Relaxed structures from a DFT study of Ru on Mo's site in Mo (Im-3m)

They can include metastable forms and reference structures, such as a clean host or a free molecule. Learned potentials proposed many of the starting structures, and made any amorphous part.

A periodic cell (Mo215Ru), relaxed in r2SCAN:
216
Lattice="-9.4532 9.4532 9.4532 9.4532 -9.4532 9.4532 9.4532 9.4532 -9.4532" pbc="T T T"
Mo 7.868 7.868 -7.868
Mo 6.299 6.299 -6.299
Mo 9.453 6.306 -6.306
Mo 6.306 9.453 -6.306
Mo 4.727 4.727 -4.727
Mo 7.878 4.728 -4.728
Mo 11.028 4.728 -4.728
Mo 4.728 7.878 -4.728
Mo 7.878 7.878 -4.729
Mo 4.728 11.028 -4.728
Mo 3.154 3.154 -3.154
Mo 6.302 3.151 -3.151
Mo 12.604 3.151 -3.151
Mo 3.151 6.302 -3.151
Mo 6.302 6.302 -3.151
Mo 9.453 6.302 -3.152
Mo 6.302 9.453 -3.152
Mo 3.151 12.604 -3.151
Mo 9.453 3.15 -3.15
Mo 3.15 9.453 -3.15
Mo 1.585 1.585 -1.585
Mo 4.725 1.575 -1.575
Mo 7.877 1.575 -1.575
Mo 11.029 1.575 -1.575
Mo 14.182 1.575 -1.575
Mo 1.575 4.725 -1.575
Mo 4.725 4.725 -1.575
Mo 7.877 4.727 -1.576
Mo 11.029 4.727 -1.576
Mo 1.575 7.877 -1.575
Mo 4.727 7.877 -1.576
Mo 7.878 7.878 -1.576
Mo 1.575 11.029 -1.575
Mo 4.727 11.029 -1.576
Mo 1.575 14.182 -1.575
Ru 0 0 0
Mo 3.118 0 0
Mo 6.29 0 0
Mo 9.453 0 0
Mo 12.617 0 0
Mo 15.789 0 0
Mo 0 3.118 0
Mo 3.147 3.147 0
Mo 6.301 3.151 0
Mo 9.453 3.15 0
Mo 12.605 3.151 0
Mo 0 6.29 0
Mo 3.151 6.301 0
Mo 6.303 6.303 0
Mo 9.453 6.303 0
Mo 0 9.453 0
Mo 3.15 9.453 0
Mo 6.303 9.453 0
Mo 0 12.617 0
Mo 3.151 12.605 0
Mo 0 15.789 0
Mo 1.585 -1.585 1.585
Mo 4.725 -1.575 1.575
Mo 7.877 -1.575 1.575
Mo 11.029 -1.575 1.575
Mo 14.182 -1.575 1.575
Mo -1.585 1.585 1.585
Mo 1.585 1.585 1.585
Mo 4.725 1.575 1.575
Mo 7.877 1.575 1.575
Mo 11.029 1.575 1.575
Mo 14.182 1.575 1.575
Mo -1.575 4.725 1.575
Mo 1.575 4.725 1.575
Mo 4.725 4.725 1.575
Mo 7.877 4.727 1.576
Mo 11.029 4.727 1.576
Mo -1.575 7.877 1.575
Mo 1.575 7.877 1.575
Mo 4.727 7.877 1.576
Mo 7.878 7.878 1.576
Mo -1.575 11.029 1.575
Mo 1.575 11.029 1.575
Mo 4.727 11.029 1.576
Mo -1.575 14.182 1.575
Mo 1.575 14.182 1.575
Mo 9.453 -3.15 3.15
Mo 0 0 3.118
Mo 3.147 0 3.147
Mo 0 3.147 3.147
Mo 9.453 3.15 3.15
Mo -3.15 9.453 3.15
Mo 3.15 9.453 3.15
Mo 3.154 -3.154 3.154
Mo 6.302 -3.151 3.151
Mo 12.604 -3.151 3.151
Mo 6.301 0 3.151
Mo 9.453 0 3.15
Mo 12.605 0 3.151
Mo -3.154 3.154 3.154
Mo 3.154 3.154 3.154
Mo 6.302 3.151 3.151
Mo 12.604 3.151 3.151
Mo -3.151 6.302 3.151
Mo 0 6.301 3.151
Mo 3.151 6.302 3.151
Mo 6.302 6.302 3.151
Mo 9.453 6.302 3.152
Mo 0 9.453 3.15
Mo 6.302 9.453 3.152
Mo -3.151 12.604 3.151
Mo 0 12.605 3.151
Mo 3.151 12.604 3.151
Mo 4.727 -4.727 4.727
Mo 7.878 -4.728 4.728
Mo 11.028 -4.728 4.728
Mo 1.575 -1.575 4.725
Mo 4.725 -1.575 4.725
Mo 7.877 -1.576 4.727
Mo 11.029 -1.576 4.727
Mo -1.575 1.575 4.725
Mo 1.575 1.575 4.725
Mo 4.725 1.575 4.725
Mo 7.877 1.576 4.727
Mo 11.029 1.576 4.727
Mo -4.727 4.727 4.727
Mo -1.575 4.725 4.725
Mo 1.575 4.725 4.725
Mo 4.727 4.727 4.727
Mo 7.878 4.728 4.728
Mo 11.028 4.728 4.728
Mo -4.728 7.878 4.728
Mo -1.576 7.877 4.727
Mo 1.576 7.877 4.727
Mo 4.728 7.878 4.728
Mo 7.878 7.878 4.729
Mo -4.728 11.028 4.728
Mo -1.576 11.029 4.727
Mo 1.576 11.029 4.727
Mo 4.728 11.028 4.728
Mo 6.299 -6.299 6.299
Mo 9.453 -6.306 6.306
Mo 3.151 -3.151 6.302
Mo 6.302 -3.151 6.302
Mo 9.453 -3.152 6.302
Mo 0 0 6.29
Mo 3.151 0 6.301
Mo 6.303 0 6.303
Mo 9.453 0 6.303
Mo -3.151 3.151 6.302
Mo 0 3.151 6.301
Mo 3.151 3.151 6.302
Mo 6.302 3.151 6.302
Mo 9.453 3.152 6.302
Mo -6.299 6.299 6.299
Mo -3.151 6.302 6.302
Mo 0 6.303 6.303
Mo 3.151 6.302 6.302
Mo 6.299 6.299 6.299
Mo 9.453 6.306 6.306
Mo -6.306 9.453 6.306
Mo -3.152 9.453 6.302
Mo 0 9.453 6.303
Mo 3.152 9.453 6.302
Mo 6.306 9.453 6.306
Mo 7.868 -7.868 7.868
Mo 4.728 -4.728 7.878
Mo 7.878 -4.729 7.878
Mo 1.575 -1.575 7.877
Mo 4.727 -1.576 7.877
Mo 7.878 -1.576 7.878
Mo -1.575 1.575 7.877
Mo 1.575 1.575 7.877
Mo 4.727 1.576 7.877
Mo 7.878 1.576 7.878
Mo -4.728 4.728 7.878
Mo -1.576 4.727 7.877
Mo 1.576 4.727 7.877
Mo 4.728 4.728 7.878
Mo 7.878 4.729 7.878
Mo -7.868 7.868 7.868
Mo -4.729 7.878 7.878
Mo -1.576 7.878 7.878
Mo 1.576 7.878 7.878
Mo 4.729 7.878 7.878
Mo 7.868 7.868 7.868
Mo 6.306 -6.306 9.453
Mo 6.302 -3.152 9.453
Mo 3.15 -3.15 9.453
Mo 0 0 9.453
Mo 3.15 0 9.453
Mo 6.303 0 9.453
Mo -3.15 3.15 9.453
Mo 3.15 3.15 9.453
Mo 0 3.15 9.453
Mo 6.302 3.152 9.453
Mo -6.306 6.306 9.453
Mo -3.152 6.302 9.453
Mo 0 6.303 9.453
Mo 3.152 6.302 9.453
Mo 6.306 6.306 9.453
Mo 4.728 -4.728 11.028
Mo 1.575 -1.575 11.029
Mo 4.727 -1.576 11.029
Mo -1.575 1.575 11.029
Mo 1.575 1.575 11.029
Mo 4.727 1.576 11.029
Mo -4.728 4.728 11.028
Mo -1.576 4.727 11.029
Mo 1.576 4.727 11.029
Mo 4.728 4.728 11.028
Mo 3.151 -3.151 12.604
Mo 0 0 12.617
Mo 3.151 0 12.605
Mo -3.151 3.151 12.604
Mo 0 3.151 12.605
Mo 3.151 3.151 12.604
Mo 1.575 -1.575 14.182
Mo -1.575 1.575 14.182
Mo 1.575 1.575 14.182
Mo 0 0 15.789
